Relaxed structures: P63/mmc CuAlO2(10-10) on Fd-3m Ge(100)

2 cells of CuAlO2(10-10) on 4 of Ge(100), with [1-210] along [001]; the film is strained by +0.2% and −0.2% in the plane and +0.0% along its normal. The learned potential PET-MAD placed the film on the substrate, for up to three pairs of terminations. DFT then relaxed up to 6 Å on each side of the interface, with the rest of the substrate held and the rest of the film rigid, and the same atoms of each slab alone.

The strained slab of P63/mmc CuAlO2(10-10) alone (32 Al, 32 Cu and 64 O atoms), relaxed in r2SCAN+rVV10:
128
Lattice="4.0008 4.0008 0 -8.0016 8.0016 0 0 0 32" pbc="T T F"
O -2.639 5.379 6.602
Cu -3.955 6.695 6.602
O -0.639 7.38 6.602
O -5.271 8.01 6.603
Cu -1.954 8.695 6.602
O -3.27 10.011 6.603
Al -3.104 3.844 7.422
Al -1.104 5.845 7.422
Al -6.806 7.545 7.423
Al -4.805 9.545 7.423
O -1.28 4.02 8.128
O 0.72 6.02 8.128
O -6.629 9.37 8.129
O -4.63 11.37 8.129
Cu 0.046 2.694 8.245
Cu 2.046 4.694 8.246
O -3.639 4.379 9.1
Cu -4.955 5.694 9.101
O -1.639 6.38 9.1
O -6.27 7.009 9.101
Cu -2.954 7.695 9.101
O -4.27 9.01 9.101
Al -1.936 4.676 9.858
Al 0.065 6.676 9.858
Al -5.973 8.713 9.858
Al -3.973 10.714 9.859
O 0.354 0.386 10.67
Cu -0.954 1.694 10.669
O 2.355 2.386 10.67
O -2.262 3.002 10.669
Cu 1.047 3.694 10.669
O -0.261 5.002 10.67
O -2.63 5.371 11.502
Cu -3.954 6.695 11.5
O -0.629 7.371 11.502
O -5.279 8.019 11.502
Cu -1.954 8.695 11.5
O -3.279 10.019 11.502
Al -2.954 3.694 12.319
Al -0.954 5.694 12.319
Al -6.955 7.695 12.32
Al -4.955 9.695 12.32
O 1.365 1.383 13.138
Cu 0.048 2.696 13.138
O 3.366 3.383 13.138
O -1.272 4.006 13.138
Cu 2.048 4.696 13.138
O 0.728 6.007 13.138
O -3.635 4.383 13.955
Cu -4.953 5.696 13.956
O -1.635 6.383 13.955
O -6.272 7.007 13.957
Cu -2.953 7.696 13.956
O -4.272 9.008 13.957
Al -1.954 4.694 14.773
Al 0.046 6.695 14.773
Al -5.955 8.695 14.775
Al -3.955 10.695 14.775
O 0.365 0.383 15.592
Cu -0.953 1.696 15.592
O 2.365 2.383 15.592
O -2.272 3.006 15.592
Cu 1.048 3.696 15.592
O -0.272 5.006 15.592
O -2.635 5.383 16.409
Cu -3.953 6.696 16.41
O -0.635 7.384 16.409
O -5.272 8.007 16.411
Cu -1.953 8.697 16.41
O -3.272 10.008 16.411
Al -2.954 3.694 17.227
Al -0.954 5.694 17.227
Al -6.955 7.695 17.229
Al -4.955 9.695 17.229
O 1.365 1.383 18.047
Cu 0.048 2.696 18.047
O 3.366 3.383 18.047
O -1.272 4.006 18.047
Cu 2.048 4.696 18.047
O 0.728 6.007 18.047
O -3.635 4.383 18.863
Cu -4.953 5.696 18.864
O -1.635 6.383 18.863
O -6.272 7.007 18.865
Cu -2.953 7.696 18.864
O -4.272 9.008 18.865
Al -1.954 4.694 19.681
Al 0.046 6.695 19.681
Al -5.955 8.695 19.683
Al -3.955 10.695 19.683
O 0.369 0.371 20.498
Cu -0.952 1.696 20.501
O 2.37 2.371 20.498
O -2.278 3.016 20.498
Cu 1.048 3.696 20.501
O -0.277 5.017 20.498
O -2.645 5.387 21.33
Cu -3.953 6.697 21.341
O -0.645 7.388 21.33
O -5.263 8.003 21.332
Cu -1.952 8.697 21.341
O -3.262 10.003 21.332
Al -2.971 3.71 22.143
Al -0.971 5.711 22.143
Al -6.94 7.679 22.144
Al -4.939 9.679 22.144
O 1.361 1.379 22.902
Cu 0.047 2.696 22.905
O 3.361 3.38 22.902
O -1.269 4.008 22.901
Cu 2.047 4.696 22.905
O 0.731 6.009 22.901
Cu -4.955 5.695 23.777
Cu -2.955 7.696 23.777
O -3.628 4.367 23.879
O -1.627 6.367 23.879
O -6.284 7.021 23.881
O -4.283 9.022 23.881
Al -1.808 4.546 24.588
Al 0.193 6.547 24.588
Al -6.104 8.843 24.589
Al -4.104 10.843 24.589
O 0.36 0.379 25.407
Cu -0.954 1.695 25.433
O 2.36 2.379 25.407
O -2.271 3.009 25.405
Cu 1.046 3.696 25.433
O -0.271 5.009 25.405
